Relaxed point defects in AsV3Ag4Hg4O16 (Pm)

Each is one defect in a periodic cell, named by the atoms that it adds and removes. Nearby atoms may have rearranged, and its site needn't be the most stable one. Unless it was free, the lattice is the bulk crystal's, which may come from another functional.

O in place of one V atom (Ag16As4Hg16O65V11, charge +3), loosely relaxed in r2SCAN:
112
Lattice="-10.1851 -7.1687 -0.0216 10.1851 -7.1687 0.0216 0.0038 -7.1687 10.8928" pbc="T T T"
Hg 0.03 -12.555 0.14
Ag -3.494 -10.742 0.089
Hg 0.044 -8.896 0.073
V 6.918 -7.129 0.131
Ag -3.475 -3.625 0.071
V -3.291 -7.197 0.165
O -1.579 -7.206 0.511
O 8.614 -7.119 0.524
O 6.309 -8.626 0.8
O -3.967 -8.608 0.864
O -3.911 -5.73 0.892
O 6.241 -5.739 0.87
O -1.409 -3.577 1.234
O -1.429 -10.72 1.319
O -6.498 -10.729 1.498
O 3.541 -10.735 1.592
O -9.203 -8.608 1.777
O 1.274 -12.923 1.872
O 1.245 -8.542 1.872
O 3.471 -6.851 1.94
O 0.956 -5.702 1.86
O -6.713 -7.437 2.022
As 1.812 -14.432 2.448
As 1.841 -7.051 2.425
Hg 5.142 -8.898 2.496
Hg -5.137 -12.378 2.632
Hg -5.061 -5.442 2.608
Hg -5.128 -9.065 2.711
Ag 1.505 -3.553 2.701
Ag -1.863 -14.374 2.881
Ag -1.74 -7.171 2.869
V -1.808 -3.58 2.907
V -1.762 -10.748 2.974
O 6.674 -10.745 3.187
O -3.494 -10.742 3.265
Ag 2.618 -10.76 3.454
O -1.113 -12.233 3.631
O -1.075 -9.309 3.688
O 8.982 -9.292 3.675
O -1.206 -5.03 3.657
O -3.886 -7.337 4.026
O 3.791 -8.976 4.072
O 1.78 -6.988 4.15
O 1.645 -14.497 4.153
O 3.727 -12.46 4.174
O 6.117 -7.059 4.155
O -6.052 -12.163 4.731
O -6.147 -9.345 4.747
Ag 3.891 -7.096 4.713
Ag 3.808 -14.359 4.886
O -8.534 -10.811 4.996
Hg 0.014 -12.675 5.32
Hg -0.015 -16.16 5.383
V -6.862 -10.771 5.423
Hg -0.024 -8.894 5.435
Hg -0.005 -5.405 5.371
Ag 6.717 -10.768 5.546
O 2.072 -10.726 5.527
Ag -3.636 -10.803 5.625
V -3.393 -7.204 5.691
V -3.4 -14.35 5.76
O -1.688 -14.388 5.834
O -1.682 -7.128 5.897
O 3.363 -10.643 6.043
O 6.068 -12.909 6.318
O 6.167 -8.66 6.448
O -3.946 -8.607 6.513
O -3.904 -12.949 6.604
O -1.472 -10.743 6.64
O 8.822 -10.771 6.766
O 1.147 -15.824 7.14
O 1.056 -12.975 7.097
O -6.6 -10.778 7.115
O 1.11 -8.62 7.157
O 1.073 -5.782 7.183
O 3.402 -10.812 7.347
O -6.715 -14.351 7.389
O 3.463 -14.328 7.382
As 1.798 -14.377 7.777
As 1.813 -7.189 7.816
Ag 1.354 -17.97 8.136
Ag 1.166 -10.82 8.148
Hg 5 -16.143 8.248
Hg 5.146 -12.59 8.219
Hg -5.047 -16.089 8.257
Ag -1.476 -14.344 8.251
Hg -5.218 -12.556 8.265
V -1.839 -10.736 8.311
Ag -1.449 -7.06 8.251
V -1.747 -17.909 8.415
O -3.551 -10.772 8.654
O 6.701 -10.776 8.682
O -1.079 -12.14 9.02
O -1.167 -9.296 9.016
O -1.112 -16.466 9.14
O -1.061 -19.302 9.194
O 6.554 -14.29 9.346
O -3.66 -14.326 9.386
O 1.492 -14.323 9.443
O -8.677 -14.384 9.466
O 3.955 -12.14 9.95
O 3.91 -9.31 9.968
O 3.915 -16.511 10.074
O -6.314 -12.19 10.091
O 1.51 -17.893 10.447
O 1.579 -10.759 10.476
Ag -6.643 -14.368 10.629
Ag 3.587 -14.307 10.555
V 3.284 -10.743 10.728
V 3.197 -17.916 10.789
Hg -0.039 -8.913 10.811
Hg -0.069 -12.553 10.877

O in place of one V atom (Ag16As4Hg16O65V11, charge -1, atomic moments summing to 1.9 μB), loosely relaxed in r2SCAN:
112
Lattice="-10.1851 -7.1687 -0.0216 10.1851 -7.1687 0.0216 0.0038 -7.1687 10.8928" pbc="T T T"
Ag 3.708 -7.229 0.046
Hg -0.101 -1.779 0.009
Hg 0.163 -8.903 0.068
V 6.861 -7.001 0.101
Hg 0.113 -5.457 0.16
O -1.076 -7.159 0.43
O 8.587 -7.124 0.462
O -3.881 -8.496 0.634
O 6.06 -8.303 0.78
O 6.281 -5.537 0.839
O -1.431 -10.714 1.06
O -1.484 -3.315 1.195
O -6.439 -10.704 1.528
O 3.708 -10.739 1.54
O -8.926 -8.625 1.728
O -3.292 -5.486 1.68
O 1.171 -12.96 1.772
O 1.494 -8.651 2.042
O 1.648 -5.796 2.004
O -6.689 -7.159 2.246
Ag -2.163 -7.222 2.265
As 1.79 -14.367 2.528
Hg -5.202 -8.927 2.589
O 3.784 -7.278 2.588
Hg -5.051 -12.446 2.671
Ag 1.55 -10.854 2.734
V -1.813 -10.596 2.728
Ag 1.494 -3.588 2.749
Ag -1.536 -14.17 2.808
As 2.041 -7.239 2.781
Hg 5.224 -12.458 2.878
Hg 5.171 -8.938 2.856
V -1.803 -3.391 2.869
O -3.556 -10.563 3.021
O -1.175 -9.085 3.306
O 6.673 -10.349 3.365
O -1.139 -11.943 3.544
O -1.107 -4.808 3.546
O 9.157 -9.177 3.604
O -3.618 -7.456 3.857
O -3.604 -14.11 4.048
O 1.397 -14.333 4.177
O 3.799 -12.16 4.425
O 1.582 -7.192 4.424
O -6.143 -12.114 4.567
O -6.228 -9.316 4.601
O 3.733 -9.392 4.773
O -8.583 -10.752 5.083
O 1.402 -10.856 5.164
Hg 0.001 -8.935 5.231
Ag 3.64 -14.316 5.281
V -6.854 -10.73 5.335
Hg 0.027 -5.4 5.317
Ag -3.625 -10.758 5.384
V 3.16 -10.846 5.375
Ag 3.838 -7.108 5.443
Hg 0.03 -16.069 5.482
V -3.237 -7.273 5.544
Hg -0.13 -12.547 5.554
Ag 6.644 -10.775 5.618
V -3.263 -14.233 5.721
O -1.507 -7.198 5.83
O -1.532 -14.249 6.031
O 6.233 -12.996 6.141
O -3.95 -15.682 6.332
O -3.864 -8.623 6.4
O -3.94 -12.85 6.533
O -1.516 -10.662 6.517
O 8.889 -10.767 6.579
O 3.69 -10.97 7.036
O -6.446 -10.734 7.015
O 1.175 -8.665 7.187
O 1.183 -5.801 7.201
O 1.242 -15.783 7.299
O 1.321 -12.956 7.289
O 3.602 -14.41 7.657
O -6.747 -14.412 7.796
As 1.716 -7.242 7.943
As 1.904 -14.375 8.013
Hg 4.844 -9.174 8.027
Ag 1.497 -17.988 8.136
V -1.831 -17.932 8.199
Hg 5.085 -12.632 8.151
Hg -5.238 -12.493 8.206
Ag 1.358 -10.782 8.194
V -1.818 -10.743 8.222
Hg -5.015 -8.977 8.247
Ag -1.508 -7.184 8.192
O 6.578 -10.831 8.39
O -3.522 -10.748 8.726
Ag -1.628 -14.339 8.776
O -1.151 -12.185 8.822
O -1.175 -19.323 8.993
O -1.289 -16.515 8.951
O -1.08 -9.367 8.965
O 6.501 -14.184 9.283
O -3.933 -14.821 9.392
O 1.256 -7.213 9.589
O 1.645 -14.402 9.683
O 3.916 -16.566 10.023
O -6.326 -12.227 10.049
O 3.678 -9.436 9.965
O 3.859 -12.212 10.085
O 1.476 -17.839 10.554
O 1.391 -10.94 10.647
Ag -3.558 -17.798 10.738
O -4.341 -14.639 10.669
Ag -6.845 -14.419 10.734
V 3.252 -17.926 10.804
Ag -3.362 -11.566 10.769
V 3.175 -10.841 10.815
Hg -0.056 -19.692 10.854

O in place of one V atom (Ag16As4Hg16O65V11, charge -3), loosely relaxed in r2SCAN:
112
Lattice="-10.1851 -7.1687 -0.0216 10.1851 -7.1687 0.0216 0.0038 -7.1687 10.8928" pbc="T T T"
Hg 0.173 -8.911 0.003
Ag 3.691 -7.228 0.03
V 6.853 -6.964 0.047
Hg -0.069 -12.54 0.054
Hg 0.107 -5.496 0.125
O -1.056 -7.209 0.212
O 8.549 -7.197 0.474
O -3.879 -8.472 0.733
O 6.349 -5.445 0.695
O 5.918 -8.167 0.766
O -1.369 -10.766 1.132
O -1.388 -3.356 1.165
O 3.662 -10.6 1.509
O -6.476 -10.78 1.597
O -8.907 -8.48 1.703
O 1.226 -12.821 1.808
O -3.292 -5.032 1.752
O 1.446 -8.524 2.056
O 1.532 -5.686 2.111
Ag -2.143 -7.147 2.161
O -6.68 -7.046 2.372
Hg -5.154 -8.919 2.523
As 1.797 -14.255 2.561
Hg -5.01 -12.454 2.615
O 3.747 -7.178 2.558
Ag -1.595 -14.478 2.82
V -1.782 -10.781 2.802
Ag 1.539 -10.705 2.774
Hg 5.139 -8.899 2.835
As 2.011 -7.135 2.816
V -1.886 -3.54 2.796
Ag 1.407 -3.44 2.756
Hg 5.222 -12.318 2.927
O -3.53 -10.684 3.062
O -1.207 -12.238 3.519
O 6.722 -10.153 3.488
O -1.062 -9.412 3.525
O -1.254 -4.955 3.529
O 9.278 -9.409 3.568
O -3.611 -7.439 3.865
O -3.665 -14.12 4.03
O 1.351 -14.282 4.197
O 3.816 -12.129 4.51
O -6.207 -9.361 4.486
O 1.612 -7.153 4.478
O -6.13 -12.151 4.591
O 3.727 -9.355 4.743
O -8.557 -10.798 5.095
Ag 3.714 -14.361 5.2
O 1.449 -10.845 5.205
Hg 0.046 -5.422 5.249
V -6.821 -10.751 5.302
Ag -3.64 -10.825 5.398
V 3.185 -10.791 5.424
Hg 0.008 -8.925 5.366
Hg -0.01 -16.137 5.475
Hg -0.108 -12.589 5.485
V -3.237 -7.276 5.525
Ag 3.868 -7.121 5.493
V -3.273 -14.277 5.701
Ag 6.63 -10.813 5.652
O -1.501 -7.173 5.838
O -1.543 -14.322 6.003
O 6.197 -13.023 6.145
O 6.229 -8.548 6.321
O -3.84 -8.67 6.357
O -1.489 -10.725 6.472
O -3.931 -12.906 6.556
O 8.951 -10.901 6.574
O -6.396 -10.727 6.98
O 3.732 -10.842 7.096
O 1.261 -15.777 7.247
O 1.329 -12.944 7.226
O 1.221 -8.666 7.234
O 1.15 -5.809 7.233
O 3.618 -14.383 7.564
O -6.752 -14.377 7.84
As 1.927 -14.363 7.946
As 1.72 -7.22 7.989
Ag 1.51 -17.993 8.095
V -1.782 -18.034 8.193
Hg 5.063 -12.626 8.167
V -1.799 -10.769 8.176
Ag 1.381 -10.809 8.236
Hg 4.901 -9.172 8.191
Hg -5 -8.976 8.177
Ag -1.482 -7.184 8.175
Hg -5.216 -12.541 8.256
O 6.639 -10.947 8.371
Ag -1.762 -14.342 8.708
O -3.517 -10.786 8.654
O -1.094 -12.175 8.785
O -1.294 -16.585 8.892
O -1.083 -9.375 8.904
O -1.117 -19.382 9.066
O 6.53 -14.219 9.228
O -4 -14.869 9.392
O 1.714 -14.377 9.616
O 1.238 -7.225 9.629
O 3.924 -16.552 9.928
O -6.376 -12.195 10.066
O 3.82 -12.187 10.074
O 3.566 -9.427 10.097
O 1.468 -17.783 10.511
Ag -3.482 -17.642 10.715
O -4.422 -14.593 10.697
Ag -3.456 -11.46 10.699
O 1.335 -10.944 10.695
V 3.235 -17.867 10.768
Ag -6.867 -14.372 10.833
V 3.121 -10.858 10.885
Hg -0.1 -8.963 10.878

O in place of one V atom (Ag16As4Hg16O65V11, charge -5), loosely relaxed in r2SCAN:
112
Lattice="-10.1851 -7.1687 -0.0216 10.1851 -7.1687 0.0216 0.0038 -7.1687 10.8928" pbc="T T T"
Hg 0.083 -8.756 0.043
Ag -5.848 -6.99 0.067
Ag 3.711 -6.963 0.054
Hg 0.14 -5.367 0.059
O -3.143 -8.939 0.18
O -1.068 -7.071 0.244
O 8.532 -7.201 0.381
O 6.348 -8.995 0.546
O -4.122 -9.722 0.814
O 5.902 -6.278 0.823
O -1.394 -3.552 1.113
O -1.57 -11.235 1.183
O -4.143 -5.712 1.189
O 3.604 -10.433 1.642
O 3.603 -3.621 1.617
O -9.009 -8.49 1.738
O 1.199 -12.83 1.813
Ag -2.32 -6.936 2.049
O 1.42 -8.466 2.127
O 1.394 -5.646 2.152
O -6.731 -7.131 2.375
As 1.764 -14.265 2.552
Hg -5.111 -8.928 2.571
Hg 5.13 -8.916 2.604
O 3.699 -7.041 2.561
Ag -1.479 -14.41 2.674
Hg -5.079 -12.464 2.816
Ag 1.437 -10.707 2.765
V -1.748 -3.51 2.799
Ag 1.481 -3.432 2.783
Hg 5.017 -12.342 2.868
V -1.84 -11.007 2.858
As 1.972 -7.06 2.854
O 6.747 -10.436 3.182
O -3.555 -10.996 3.304
O -1.118 -9.549 3.357
O 9.276 -9.353 3.505
O -1.249 -4.995 3.533
O -1.11 -12.336 3.681
O 6.552 -7.328 3.74
O -3.61 -7.403 3.818
O 1.358 -14.273 4.205
O -6.248 -9.253 4.489
O 1.594 -7.085 4.522
O 3.93 -11.985 4.644
O 3.853 -9.184 4.636
O -6.384 -12.041 4.718
O -8.702 -10.531 5.147
Ag 3.664 -14.258 5.217
O 1.529 -10.642 5.161
Hg -0.019 -8.878 5.216
Hg 0.017 -5.352 5.289
V -3.208 -14.425 5.412
V -6.945 -10.569 5.365
V 3.263 -10.561 5.407
Ag 6.554 -10.777 5.467
V -3.242 -7.257 5.483
Hg -0.029 -16.067 5.586
Hg -0.013 -12.541 5.587
Ag 3.903 -7.03 5.605
Ag -3.773 -10.79 5.665
O -1.472 -14.404 5.796
O -1.506 -7.211 5.794
O -3.875 -13.007 6.047
O 6.244 -12.978 6.136
O 6.302 -8.607 6.239
O -3.905 -8.614 6.282
O 8.825 -10.826 6.476
O -1.307 -10.627 6.471
O -6.517 -10.473 7.017
O 3.736 -10.518 7.075
O 1.033 -8.447 7.236
O 1.41 -12.769 7.264
O 1.09 -5.612 7.252
O 1.307 -15.609 7.415
O 3.671 -14.238 7.612
O -6.844 -14.247 7.846
As 1.985 -14.189 8.027
Hg 5.061 -12.47 8.032
As 1.65 -7.054 8
V -1.848 -17.906 8.113
Ag -1.505 -7.155 8.14
Ag 1.558 -17.868 8.212
V -1.743 -10.7 8.151
Ag 1.504 -10.528 8.176
Hg -5.098 -9.018 8.222
Hg -5.091 -15.967 8.291
O 6.575 -10.788 8.333
O -3.472 -10.666 8.417
Hg -4.609 -13.021 8.598
O -1.264 -16.467 8.746
Ag -2.062 -14.261 8.816
O -1.163 -12.16 8.781
O -1.241 -19.286 8.976
O -1.083 -9.339 8.997
O 6.496 -14.457 9.191
O -9.071 -14.227 9.601
O 1.775 -14.092 9.694
O 3.747 -16.351 10.022
O 4.038 -11.903 9.982
O -3.797 -15.243 10.127
O -6.634 -16.315 10.193
O -6.664 -11.961 10.196
O 1.429 -10.869 10.548
Ag -3.421 -18.792 10.575
O 1.266 -17.628 10.648
Ag -3.571 -11.289 10.71
Hg -0.002 -19.706 10.814
V 3.198 -10.67 10.842
V 3.075 -17.677 10.89
V 6.845 -14.634 10.887
Hg -0.026 -8.948 10.87

O in place of one V atom (Ag16As4Hg16O65V11, charge +2, atomic moments summing to 0.9 μB), loosely relaxed in r2SCAN:
112
Lattice="-10.1851 -7.1687 -0.0216 10.1851 -7.1687 0.0216 0.0038 -7.1687 10.8928" pbc="T T T"
Ag -3.465 -3.633 0.041
Hg 0.039 -12.566 0.127
Ag -3.499 -10.745 0.077
Hg 0.045 -8.896 0.073
V 6.933 -7.137 0.132
V -3.273 -7.198 0.167
O -1.556 -7.204 0.496
O 8.631 -7.132 0.516
O 6.324 -8.63 0.804
O -3.938 -8.609 0.872
O -3.889 -5.738 0.906
O 6.266 -5.746 0.879
O -1.383 -3.586 1.237
O -1.423 -10.723 1.308
O -6.495 -10.723 1.516
O 3.534 -10.722 1.602
O -9.227 -8.612 1.789
O 1.273 -12.933 1.866
O 1.252 -8.544 1.882
O 0.947 -5.708 1.867
O 3.468 -6.839 1.967
O -6.738 -7.468 2.086
As 1.836 -7.049 2.438
As 1.784 -14.44 2.471
Hg 5.151 -8.89 2.493
Hg -5.141 -12.37 2.624
Hg -5.076 -5.457 2.593
Hg -5.127 -9.068 2.716
Ag 1.504 -3.553 2.698
Ag -1.834 -14.383 2.873
Ag -1.713 -7.171 2.855
V -1.808 -3.588 2.901
V -1.76 -10.751 2.963
O 6.67 -10.753 3.161
O -3.493 -10.744 3.257
Ag 2.644 -10.729 3.469
O -1.116 -12.236 3.621
O -1.068 -9.32 3.68
O 8.969 -9.303 3.685
O -1.215 -5.034 3.666
O -3.866 -7.349 4.004
O 3.68 -12.462 4.117
O 3.793 -8.965 4.066
O 6.12 -7.057 4.146
O 1.575 -14.489 4.17
O 1.762 -6.991 4.162
O -6.052 -12.152 4.734
Ag 3.89 -7.087 4.721
O -6.161 -9.345 4.755
Ag 3.775 -14.34 4.911
O -8.542 -10.81 4.997
Hg 0.02 -12.667 5.317
Hg -0.016 -16.168 5.395
V -6.867 -10.768 5.427
Hg -0.011 -8.896 5.426
Hg -0.006 -5.405 5.377
Ag 6.693 -10.773 5.525
O 2.072 -10.727 5.503
Ag -3.637 -10.806 5.619
V -3.401 -14.357 5.75
V -3.397 -7.205 5.669
O -1.687 -14.395 5.821
O -1.685 -7.127 5.886
O 3.375 -10.649 6.055
O 6.048 -12.915 6.291
O 6.162 -8.663 6.441
O -3.955 -8.603 6.499
O -3.902 -12.958 6.599
O -1.461 -10.751 6.629
O 8.823 -10.773 6.754
O 1.033 -12.98 7.117
O -6.597 -10.777 7.119
O 1.162 -15.821 7.153
O 1.101 -8.606 7.163
O 1.095 -5.771 7.18
O -6.717 -14.348 7.409
O 3.455 -14.306 7.405
O 3.371 -10.795 7.363
As 1.79 -14.369 7.803
As 1.81 -7.183 7.832
Ag 1.357 -17.966 8.142
Ag 1.141 -10.813 8.129
Hg 4.997 -16.133 8.24
Ag -1.483 -14.348 8.232
Hg 5.156 -12.603 8.225
Ag -1.448 -7.069 8.232
Hg -5.05 -16.08 8.263
Hg -5.22 -12.558 8.259
V -1.845 -10.742 8.3
V -1.747 -17.913 8.405
O -3.561 -10.768 8.624
O 6.704 -10.783 8.666
O -1.118 -12.151 9.024
O -1.175 -9.307 9.011
O -1.119 -16.47 9.132
O -1.061 -19.303 9.187
O 6.57 -14.297 9.348
O -3.652 -14.323 9.392
O -8.697 -14.379 9.476
O 1.478 -14.316 9.468
O -6.254 -16.481 9.967
O 3.979 -12.125 9.974
O 3.916 -16.515 10.067
O -6.311 -12.16 10.083
O 1.502 -17.883 10.453
O 1.587 -10.758 10.466
Ag 3.624 -14.316 10.576
Ag -6.611 -14.33 10.688
V 3.298 -10.737 10.733
V 3.191 -17.904 10.796
Hg -0.018 -8.921 10.794
Hg -0.045 -12.55 10.858

O in place of one V atom (Ag16As4Hg16O65V11, charge -2, atomic moments summing to 0.9 μB), loosely relaxed in r2SCAN:
112
Lattice="-10.1851 -7.1687 -0.0216 10.1851 -7.1687 0.0216 0.0038 -7.1687 10.8928" pbc="T T T"
Hg -0.049 -12.542 0.02
Hg 0.118 -8.904 0.039
Ag 3.677 -7.206 0.017
V 6.854 -7.017 0.072
Hg 0.044 -5.457 0.158
O -1.134 -7.167 0.405
O 8.563 -7.188 0.487
O -3.938 -8.541 0.74
O 6.302 -5.52 0.738
O 5.986 -8.269 0.784
O -1.415 -10.724 1.096
O -1.467 -3.353 1.181
O 3.719 -10.652 1.538
O 3.668 -3.634 1.597
O -8.935 -8.487 1.698
O -3.247 -5.367 1.739
O 1.19 -12.821 1.791
O 1.475 -8.544 1.984
O 1.519 -5.697 2.071
Ag -2.197 -7.219 2.236
O -6.712 -7.042 2.34
As 1.768 -14.254 2.545
Hg -5.242 -8.938 2.513
O 3.747 -7.177 2.517
Hg -5.01 -12.455 2.636
Ag -1.565 -14.333 2.825
V -1.796 -10.673 2.768
Ag 1.576 -10.707 2.763
Hg 5.136 -8.925 2.81
As 2.012 -7.146 2.761
Ag 1.469 -3.445 2.761
Hg 5.229 -12.422 2.906
V -1.813 -3.476 2.858
O -3.533 -10.65 3.049
O 6.716 -10.284 3.393
O -1.149 -9.183 3.389
O -1.146 -12.064 3.538
O 9.282 -9.331 3.591
O -1.19 -4.916 3.559
O -3.587 -7.431 3.852
O -3.626 -14.14 4.026
O 1.326 -14.262 4.183
O 1.606 -7.183 4.422
O 3.84 -12.119 4.488
O -6.205 -9.308 4.506
O -6.097 -12.111 4.593
O 3.773 -9.345 4.704
O -8.537 -10.766 5.09
O 1.467 -10.822 5.173
Ag 3.65 -14.319 5.265
V -6.808 -10.716 5.31
Hg -0.014 -8.931 5.276
Hg 0.074 -5.418 5.26
Ag -3.639 -10.826 5.394
V 3.211 -10.774 5.392
Ag 3.855 -7.105 5.449
Hg 0.014 -16.108 5.511
Hg -0.101 -12.56 5.512
V -3.242 -7.274 5.54
Ag 6.657 -10.821 5.637
V -3.257 -14.289 5.703
O -1.526 -7.169 5.853
O -1.528 -14.307 6.016
O 6.174 -13.029 6.153
O 6.262 -8.57 6.314
O -3.857 -8.66 6.358
O -1.51 -10.715 6.477
O -3.933 -12.924 6.56
O 8.945 -10.856 6.594
O -6.393 -10.701 6.987
O 3.75 -10.822 7.06
O 1.323 -12.949 7.247
O 1.187 -8.664 7.162
O 1.166 -5.804 7.192
O 1.267 -15.786 7.279
O 3.599 -14.383 7.655
O -6.752 -14.402 7.781
As 1.719 -7.237 7.931
As 1.898 -14.363 7.993
Ag 1.551 -18.005 8.129
V -1.761 -18.012 8.219
Hg -5.202 -12.559 8.248
Hg 5.072 -12.616 8.176
V -1.804 -10.771 8.187
Ag 1.427 -10.783 8.198
Hg 4.933 -9.155 8.191
Hg -4.995 -8.989 8.206
Ag -1.5 -7.184 8.176
O 6.663 -10.939 8.396
O -3.507 -10.784 8.706
Ag -1.748 -14.345 8.751
O -1.103 -12.184 8.797
O -1.244 -16.577 8.948
O -1.08 -9.379 8.909
O -1.093 -19.384 9.05
O 6.521 -14.247 9.253
O -3.978 -14.886 9.428
O 1.248 -7.236 9.573
O 1.607 -14.389 9.655
O 3.918 -16.523 9.976
O 3.794 -12.201 10.046
O -6.316 -12.168 10.052
O 3.564 -9.443 10.075
O 1.499 -17.79 10.532
O 1.307 -10.941 10.641
Ag -3.552 -17.723 10.714
O -4.432 -14.644 10.739
V 3.26 -17.866 10.791
Ag -6.891 -14.362 10.789
Ag -3.36 -11.571 10.754
V 3.096 -10.868 10.856
Hg -0.111 -8.958 10.871

O in place of one As atom (Ag16As3Hg16O65V12, charge +1), loosely relaxed in r2SCAN:
112
Lattice="-10.1851 -7.1687 -0.0216 10.1851 -7.1687 0.0216 0.0038 -7.1687 10.8928" pbc="T T T"
Ag -3.589 -10.794 0.029
Hg 0.127 -8.982 0.001
Hg -0.181 -12.527 0.114
V 3.241 -10.996 0.096
Ag -3.556 -3.527 0.079
V 6.906 -7.17 0.208
O -1.268 -7.12 0.198
Ag -7.307 -7.117 0.398
O 8.659 -7.126 0.501
O -3.606 -8.556 0.595
O -3.654 -5.747 0.656
O -8.376 -8.736 1.018
O 6.267 -8.58 0.964
O 6.275 -5.754 0.958
O -1.361 -10.74 1.212
O -1.366 -3.65 1.189
O 3.695 -3.674 1.525
O 3.606 -10.804 1.75
O 1.178 -8.627 1.96
O 1.172 -5.776 2.038
O 1.251 -12.982 2.142
O -6.252 -7.168 2.134
O 3.523 -7.227 2.271
Hg -5.029 -8.908 2.49
As 1.834 -7.195 2.648
Ag -1.531 -7.139 2.647
Hg -4.938 -5.431 2.605
Hg 4.995 -5.348 2.708
Ag 1.686 -2.962 2.703
Ag 1.3 -10.788 2.798
Hg 5.054 -9.027 2.776
V -1.802 -3.624 2.829
Ag -1.665 -14.279 2.903
V -1.911 -10.666 2.852
O 0.819 -14.002 2.983
O -3.685 -10.562 3.028
O 6.603 -10.855 3.113
O 9.064 -9.334 3.539
O -1.236 -9.291 3.578
O -1.182 -5.015 3.599
O -1.36 -12.098 3.66
O 6.407 -7.215 3.898
O -3.599 -7.146 3.918
O 1.247 -13.845 4.242
O 1.574 -7.25 4.346
O 3.79 -12.204 4.608
O -6.19 -12.034 4.579
O 3.893 -9.398 4.611
O -6.384 -9.214 4.648
Ag 3.511 -14.288 4.774
O -8.669 -10.748 4.881
O 1.44 -10.68 5.193
V -6.952 -10.68 5.328
V 3.218 -10.78 5.376
Ag 3.775 -7.134 5.36
Hg 0.091 -5.419 5.382
Hg -0.139 -16.213 5.487
Ag -3.765 -10.742 5.501
Ag 6.557 -10.738 5.527
Hg 0.054 -8.864 5.492
V -3.337 -14.337 5.561
V -3.221 -7.178 5.589
Hg -0.251 -12.375 5.656
O -1.572 -14.34 5.794
O -1.461 -7.19 5.898
O -3.949 -12.91 6.24
O 6.297 -12.933 6.349
O -3.891 -8.587 6.297
O 6.186 -8.563 6.357
O 8.797 -10.799 6.591
O -1.432 -10.615 6.655
O 3.756 -10.77 7.007
O -6.578 -10.748 7.016
O 1.238 -15.799 7.156
O 1.171 -12.969 7.333
O -8.934 -12.82 7.284
O 3.554 -14.377 7.523
O 1.266 -8.464 7.477
O -6.569 -14.171 7.779
As 1.875 -14.405 7.919
Hg 4.942 -16.133 8.135
Ag 1.622 -10.713 8.1
As 1.913 -7.015 8.066
Hg -5.062 -16.117 8.24
Ag -1.392 -14.423 8.162
Hg 5.121 -12.558 8.151
V -1.76 -17.964 8.263
Ag 1.522 -17.86 8.297
Hg -5.104 -12.519 8.333
V -1.94 -10.725 8.314
Ag -1.598 -7.22 8.256
O -3.722 -10.763 8.516
O 6.703 -10.735 8.583
O -1.333 -12.149 8.945
O -1.004 -16.596 9.011
O 9.007 -12.246 8.99
O -3.588 -14.29 9.114
O -1.338 -9.35 9.211
O 6.432 -14.379 9.446
O 1.658 -14.533 9.604
O -8.651 -14.082 9.729
O 4.069 -12.23 10.037
O 3.873 -9.434 9.964
O 3.997 -16.911 10.103
O 1.57 -11.099 10.385
O -6.357 -12.574 10.476
O 1.491 -18.126 10.709
V 3.29 -10.855 10.737
Hg 0.113 -9.024 10.735
Ag 3.752 -14.516 10.755
V -3.048 -14.297 10.768
Hg 0.142 -12.641 10.859
